Relaxed surfaces of Na2MgTiP2SO12 (Cc)

Miller indices refer to the conventional cell with roughly a = 15.2 Å, b = 8.8 Å, c = 9.0 Å, beta = 124.9°. A slab's termination, or an adsorbate's site, needn't be the most stable one. Unless it was free, the lattice is the bulk crystal's, which may come from another functional.

A (010) slab (6 Mg, 12 Na, 72 O, 12 P, 6 S and 6 Ti atoms), relaxed in r2SCAN+rVV10 with the first 44 atoms held:
114
Lattice="8.7457 0 0 -0.0841 12.199 0 0 0 27.8675" pbc="T T F"
Ti 7.756 1.077 11.707
Na 1.447 5.175 11.667
Mg 4.008 3.584 11.756
Ti 7.714 7.177 11.815
Mg 3.966 9.684 11.765
Na 1.404 11.274 11.854
O 7.912 5.253 12.31
O 7.578 2.783 12.418
O 3.762 11.685 12.469
O 6.046 0.479 12.701
O 4.029 1.832 12.715
O 5.597 4.327 12.686
O 0.692 7.355 12.668
O 2.212 9.354 12.693
P 7.048 4.155 13.013
S 4.614 0.57 13.103
O 0.195 0.413 13.287
Na 4.306 6.155 13.296
O 4.887 8.991 13.335
O 2.913 4.279 13.363
O 6.837 7.447 13.485
P 1.478 8.394 13.57
P 5.851 8.394 14.298
O 2.464 7.447 14.382
O 7.286 4.279 14.505
O 0.514 8.991 14.532
O 4.568 0.413 14.58
Na 8.679 6.155 14.571
S 0.241 0.57 14.764
P 2.675 4.155 14.855
O 1.673 0.479 15.167
O 8.402 1.832 15.152
O 1.224 4.327 15.181
O 5.065 7.355 15.2
O 6.585 9.354 15.174
O 3.205 2.783 15.449
O 8.135 11.685 15.398
O 3.539 5.253 15.558
Na 5.777 11.274 16.013
Mg 8.381 3.584 16.111
Ti 3.341 7.177 16.053
Mg 8.339 9.684 16.102
Ti 3.383 1.077 16.161
Na 5.819 5.175 16.2
O 8.432 6.658 7.817
O 1.699 9.347 8.025
O 6.79 2.759 8.125
O 3.558 11.234 8.076
Na 6.326 5.02 8.238
Ti 3.01 0.831 8.252
Na 8.287 0.937 8.41
O 4.751 1.412 8.362
O 1.341 11.822 8.424
O 1.696 2.258 8.523
Mg 0.063 8.501 8.612
P 2.256 10.555 8.716
O 1.708 5.708 8.853
O 4.753 6.413 8.938
S 0.298 5.926 8.987
P 5.831 2.302 9.175
O 7.622 9.911 9.18
O 8.268 4.767 9.375
O 5.077 3.304 9.991
O 2.909 1.04 10.146
O 6.556 1.265 10.127
P 1.799 2.153 10.084
O 0.099 7.033 10.095
O 2.578 10.402 10.18
Na 4.684 11.986 10.194
S 4.604 6.736 10.336
O 0.501 1.53 10.618
O 3.959 8.019 10.577
P 7.171 10.146 10.618
O 2.226 3.351 10.832
O 5.685 10.246 10.791
O 6.036 6.824 10.921
O 3.879 5.7 11.108
O 7.87 11.46 11.131
O 7.763 9.031 11.503
O 3.39 9.031 16.364
O 3.497 11.46 16.737
O 8.252 5.7 16.76
O 1.663 6.824 16.946
O 6.599 3.351 17.036
O 1.312 10.246 17.077
O 4.874 1.53 17.25
P 2.799 10.146 17.25
O 8.332 8.019 17.29
S 0.231 6.736 17.531
O 7.282 1.04 17.721
O 2.184 1.265 17.74
O 6.951 10.402 17.688
Na 0.311 11.986 17.674
P 6.172 2.153 17.784
O 4.471 7.033 17.772
O 0.704 3.304 17.877
O 3.895 4.767 18.492
P 1.458 2.302 18.693
O 3.249 9.911 18.688
S 4.671 5.926 18.88
O 0.38 6.413 18.93
O 6.081 5.708 19.014
P 6.629 10.555 19.152
O 6.069 2.258 19.344
Mg 4.436 8.501 19.255
O 5.714 11.822 19.444
Na 3.914 0.937 19.457
O 0.378 1.412 19.506
Ti 7.383 0.831 19.615
Na 1.953 5.02 19.629
O 2.417 2.759 19.742
O 6.072 9.347 19.843
O 7.93 11.234 19.791
O 4.06 6.658 20.05

A (010) slab (6 Mg, 12 Na, 72 O, 12 P, 6 S and 6 Ti atoms), relaxed in r2SCAN+rVV10 with the first 50 atoms held:
114
Lattice="8.7457 0 0 -0.0841 12.199 0 0 0 29.1516" pbc="T T F"
O 0.195 0.413 11.756
O 2.913 4.279 11.832
Na 4.306 6.155 11.765
O 4.887 8.991 11.804
O 6.837 7.447 11.954
P 1.478 8.394 12.039
P 5.851 8.394 12.767
O 2.464 7.447 12.851
O 4.568 0.413 13.049
O 7.286 4.279 12.974
Na 8.679 6.155 13.04
O 0.514 8.991 13.001
S 0.241 0.57 13.233
P 2.675 4.155 13.324
O 1.673 0.479 13.636
O 8.402 1.832 13.621
O 6.585 9.354 13.643
O 1.224 4.327 13.65
O 5.065 7.355 13.669
O 3.205 2.783 13.918
O 8.135 11.685 13.867
O 3.539 5.253 14.027
Ti 3.341 7.177 14.522
Na 5.777 11.274 14.482
Ti 3.383 1.077 14.63
Mg 8.381 3.584 14.58
Mg 8.339 9.684 14.571
Na 5.819 5.175 14.669
O 3.497 11.352 15.125
O 3.163 8.882 15.233
O 8.177 5.586 15.285
O 5.107 1.255 15.483
O 6.627 3.254 15.508
O 1.631 6.578 15.516
O 8.36 7.932 15.53
O 1.182 10.426 15.501
P 2.633 10.254 15.828
S 0.199 6.669 15.918
Na 8.721 0.056 16.111
O 4.526 6.513 16.102
O 0.556 2.891 16.15
O 7.243 10.379 16.178
O 2.506 1.347 16.3
P 5.893 2.294 16.385
P 1.52 2.294 17.113
O 6.879 1.347 17.197
O 4.929 2.891 17.348
O 2.871 10.379 17.32
Na 4.348 0.056 17.387
O 0.153 6.513 17.395
Na 8.034 0.281 6.925
O 1.133 2.067 7.063
O 4.673 6.419 7.439
O 7.582 10.357 7.505
P 1.495 2.135 8.481
O 7.003 1.368 8.63
S 4.541 6.628 8.84
P 7.11 10.188 8.908
O 2.404 3.172 9.042
O 5.621 10.186 9.146
O 3.85 7.861 9.246
O 0.948 1.116 9.417
O 3.811 5.51 9.536
O 5.936 6.661 9.498
O 7.667 8.77 9.508
O 7.822 11.227 9.84
Ti 7.594 0.962 10.12
Na 1.518 5.233 10.236
Mg 4.102 9.627 10.226
Mg 4.018 3.584 10.344
Ti 7.591 7.173 10.336
Na 1.319 11.26 10.548
O 7.968 5.242 10.731
O 7.74 2.764 10.943
O 3.74 11.578 10.962
O 3.982 1.748 11.088
O 5.681 4.222 11.072
O 0.697 7.341 11.126
O 2.235 9.328 11.131
O 6.006 0.418 11.198
S 4.576 0.496 11.545
P 7.141 4.078 11.458
S 4.534 6.595 17.606
P 7.099 10.177 17.693
O 0.739 1.241 18.026
O 2.277 3.229 18.021
O 5.964 6.518 17.954
O 3.94 7.848 18.063
O 5.639 10.322 18.08
O 3.782 5.479 18.189
O 7.698 8.864 18.208
O 7.926 11.341 18.42
Na 1.361 5.16 18.603
Ti 7.633 1.073 18.815
Mg 3.976 9.683 18.808
Mg 4.144 3.528 18.926
Na 1.476 11.333 18.915
Ti 7.552 7.062 19.031
O 7.864 5.127 19.312
O 7.709 2.671 19.644
O 3.769 11.609 19.616
O 5.978 0.561 19.654
O 0.906 7.216 19.734
O 3.892 1.761 19.906
O 5.663 4.087 20.006
O 2.362 9.272 20.11
P 7.152 4.089 20.244
S 4.583 0.529 20.312
O 6.961 7.467 20.522
P 1.453 8.235 20.671
O 7.624 4.257 21.647
O 4.715 0.319 21.712
O 1.091 8.166 22.089
Na 7.992 6.381 22.226

A (010) slab (10 Mg, 20 Na, 120 O, 20 P, 10 S and 10 Ti atoms), relaxed in r2SCAN+rVV10 with the first 74 atoms held:
190
Lattice="8.7457 0 0 -0.0841 12.199 0 0 0 37.8439" pbc="T T F"
Ti 3.383 1.077 14.63
Na 5.819 5.175 14.669
O 3.497 11.352 15.125
O 3.163 8.882 15.233
O 8.177 5.586 15.285
O 5.107 1.255 15.483
O 6.627 3.254 15.508
O 1.631 6.578 15.516
O 8.36 7.932 15.53
O 1.182 10.426 15.501
P 2.633 10.254 15.828
S 0.199 6.669 15.918
Na 8.721 0.056 16.111
O 4.526 6.513 16.102
O 0.556 2.891 16.15
O 7.243 10.379 16.178
O 2.506 1.347 16.3
P 5.893 2.294 16.385
P 1.52 2.294 17.113
O 6.879 1.347 17.197
O 4.929 2.891 17.348
O 2.871 10.379 17.32
Na 4.348 0.056 17.387
O 0.153 6.513 17.395
S 4.572 6.669 17.579
P 7.006 10.254 17.67
O 0.734 1.255 18.015
O 2.254 3.254 17.989
O 6.004 6.578 17.982
O 3.987 7.932 17.968
O 5.555 10.426 17.996
O 3.804 5.586 18.213
O 7.535 8.882 18.264
O 7.87 11.352 18.373
Na 1.447 5.175 18.828
Ti 7.756 1.077 18.868
Mg 4.008 3.584 18.917
Mg 3.966 9.684 18.927
Ti 7.714 7.177 18.976
Na 1.404 11.274 19.015
O 7.912 5.253 19.471
O 7.578 2.783 19.58
O 3.762 11.685 19.631
O 5.597 4.327 19.848
O 0.692 7.355 19.829
O 6.046 0.479 19.862
O 4.029 1.832 19.876
O 2.212 9.354 19.854
P 7.048 4.155 20.174
S 4.614 0.57 20.265
O 0.195 0.413 20.448
O 2.913 4.279 20.524
Na 4.306 6.155 20.457
O 4.887 8.991 20.496
O 6.837 7.447 20.647
P 1.478 8.394 20.731
O 2.464 7.447 21.543
P 5.851 8.394 21.459
O 4.568 0.413 21.742
O 7.286 4.279 21.666
Na 8.679 6.155 21.733
O 0.514 8.991 21.694
S 0.241 0.57 21.925
P 2.675 4.155 22.016
O 1.673 0.479 22.328
O 8.402 1.832 22.314
O 1.224 4.327 22.342
O 6.585 9.354 22.336
O 5.065 7.355 22.361
O 3.205 2.783 22.61
O 8.135 11.685 22.559
O 3.539 5.253 22.719
Ti 3.341 7.177 23.214
Na 5.777 11.274 23.175
Na 8.092 0.236 6.963
O 1.098 1.987 7.107
O 5.013 6.237 7.59
O 7.779 10.34 7.651
P 1.468 2.103 8.521
O 7.031 1.263 8.696
S 4.599 6.614 8.897
O 2.333 3.201 9.034
O 3.875 7.879 9.018
P 7.217 10.149 9.017
O 5.718 10.135 9.159
O 0.973 1.084 9.485
O 3.771 5.558 9.58
O 7.74 8.733 9.634
O 5.84 6.761 9.82
O 7.855 11.185 10.011
Ti 7.625 0.918 10.194
Na 1.505 5.213 10.205
Mg 4.198 9.531 10.205
Mg 3.983 3.579 10.305
Ti 7.567 7.174 10.521
O 7.949 5.245 10.64
Na 1.36 11.191 10.641
O 3.955 1.676 10.821
O 3.801 11.501 10.819
O 7.822 2.762 10.934
O 5.7 4.131 10.976
O 2.327 9.195 10.977
O 0.731 7.25 11.154
O 5.996 0.449 11.287
S 4.522 0.475 11.425
P 7.157 4.067 11.387
O 2.924 4.224 11.833
Na 4.455 6.078 11.794
O 4.995 8.834 11.795
O 0.322 0.448 11.873
P 1.534 8.358 11.943
O 6.987 7.414 12.255
O 0.608 9.119 12.846
O 4.284 0.443 12.899
O 7.291 4.352 12.884
O 2.489 7.469 12.863
P 5.884 8.37 12.894
Na 0.043 6.104 13.079
S 0.205 0.594 13.316
P 2.696 4.131 13.341
O 8.255 1.809 13.688
O 1.241 4.279 13.653
O 6.548 9.415 13.717
O 5.079 7.351 13.765
O 1.591 0.587 13.878
O 3.272 2.802 13.933
O 8.113 11.668 13.902
O 3.545 5.263 13.994
Na 5.8 11.384 14.441
Ti 3.322 7.183 14.539
Mg 8.372 9.695 14.526
Mg 8.364 3.575 14.566
Ti 3.364 1.083 23.305
Mg 8.414 3.595 23.317
Mg 8.322 9.674 23.278
Na 5.842 5.284 23.403
O 3.503 11.362 23.85
O 8.155 5.569 23.942
O 3.23 8.902 23.911
O 1.549 6.687 23.966
O 5.121 1.251 24.079
O 6.59 3.315 24.127
O 8.213 7.909 24.156
O 1.199 10.379 24.191
S 0.163 6.694 24.528
P 2.654 10.231 24.503
Na 0.085 0.004 24.765
O 4.242 6.542 24.945
O 2.531 1.369 24.981
P 5.926 2.27 24.95
O 0.65 3.019 24.998
O 7.249 10.452 24.96
O 7.029 1.315 25.589
P 1.576 2.259 25.9
O 5.037 2.735 26.049
O 0.28 6.548 25.971
O 2.882 10.323 26.011
Na 4.413 12.178 26.05
S 4.48 6.575 26.419
P 7.115 10.166 26.457
O 5.954 6.548 26.557
O 0.773 1.151 26.69
O 2.369 3.096 26.867
O 7.78 8.862 26.91
O 5.657 10.23 26.868
O 3.843 5.402 27.025
O 3.913 7.775 27.023
Na 1.402 5.091 27.203
O 7.907 11.345 27.204
Ti 7.609 1.075 27.323
Mg 3.941 9.679 27.539
Mg 4.24 3.432 27.639
Na 1.463 11.313 27.639
Ti 7.583 7.018 27.65
O 7.897 5.086 27.833
O 5.882 0.661 28.024
O 7.782 2.634 28.21
O 3.729 11.658 28.264
O 0.931 7.184 28.359
O 5.76 4.035 28.685
O 3.917 1.78 28.826
P 7.259 4.05 28.827
O 2.291 9.301 28.81
S 4.641 0.515 28.947
O 6.989 7.362 29.148
P 1.426 8.203 29.323
O 7.821 4.241 30.192
O 5.055 0.137 30.254
O 1.056 8.087 30.737
Na 8.05 6.336 30.881
